Relaxed surfaces of TeNa2O4 (Pbcn)

Miller indices refer to the conventional cell with roughly a = 5.8 Å, b = 12.2 Å, c = 5.2 Å. A slab's termination, or an adsorbate's site, needn't be the most stable one. Unless it was free, the lattice is the bulk crystal's, which may come from another functional.

A (101) slab (24 Na, 48 O and 12 Te atoms), relaxed in r2SCAN:
84
Lattice="7.7532 0 0 0 12.1459 0 0 0 27.0937" pbc="T T F"
O 0.975 10.033 7.568
O 2.517 0.337 7.82
Na 6.427 9.77 7.954
O 4.655 8.063 8.1
O 6.712 5.309 8.299
Na 1.641 7.914 8.525
Na 1.673 2.416 8.56
Na 5.608 3.369 8.555
O 4.035 5.455 8.678
Te 5.698 6.74 8.835
Te 1.558 11.274 8.79
O 7.129 7.868 9.17
O 7.29 2.16 9.395
O 7.464 11.561 9.358
O 2.196 10.061 10.024
O 2.269 3.873 10.236
O 1.7 0.613 10.302
Na 7.68 4.369 10.492
Te 3.63 5.104 10.53
Na 3.907 8.761 10.528
O 2.325 6.654 10.586
Te 7.596 0.922 10.747
O 4.953 3.819 10.738
O 5.121 6.576 10.675
Na 7.681 9.416 10.685
Na 3.674 1.56 10.948
O 5.718 0.59 11.232
O 5.564 9.944 11.351
O 0.133 2.178 12.069
O 0.002 11.556 12.109
O 0.729 8.226 12.36
O 3.288 5.322 12.481
Te 2.009 6.908 12.549
Na 5.807 2.88 12.59
Na 1.925 3.35 12.557
O 0.533 5.501 12.584
Na 5.951 7.749 12.557
Na 2.036 10.421 12.589
Te 5.879 11.246 12.615
O 3.433 8.063 12.767
O 3.706 2.123 13.145
O 3.989 11.535 13.101
O 6.264 10.023 13.949
O 5.981 0.61 13.993
O 6.537 4.082 14.327
Te 4.091 0.9 14.479
Na 0.181 1.725 14.505
Na 4.019 4.397 14.537
Te 0.207 5.238 14.544
O 1.683 6.645 14.51
Na 0.292 8.796 14.536
Na 4.163 9.266 14.503
O 6.682 6.824 14.613
O 1.488 3.92 14.734
O 2.215 0.59 14.985
O 2.083 9.968 15.024
O 4.406 2.202 15.743
O 4.252 11.556 15.861
Na 6.296 10.586 16.146
Te 2.374 11.224 16.347
Na 2.289 2.73 16.408
O 4.849 5.57 16.419
O 5.017 8.327 16.356
O 7.645 5.492 16.508
Na 6.062 3.385 16.565
Te 6.34 7.042 16.564
Na 2.29 7.777 16.602
O 0.517 11.533 16.792
O 7.701 8.273 16.857
O 0.021 2.085 17.069
O 2.505 0.585 17.736
O 2.68 9.986 17.699
O 2.841 4.278 17.924
Te 0.659 0.872 18.304
Te 4.272 5.406 18.259
O 5.935 6.691 18.415
Na 4.362 8.777 18.539
Na 0.544 9.73 18.533
Na 0.575 4.232 18.569
O 3.258 6.837 18.794
O 5.315 4.083 18.994
Na 3.543 2.376 19.14
O 7.452 11.809 19.274
O 1.242 2.113 19.526
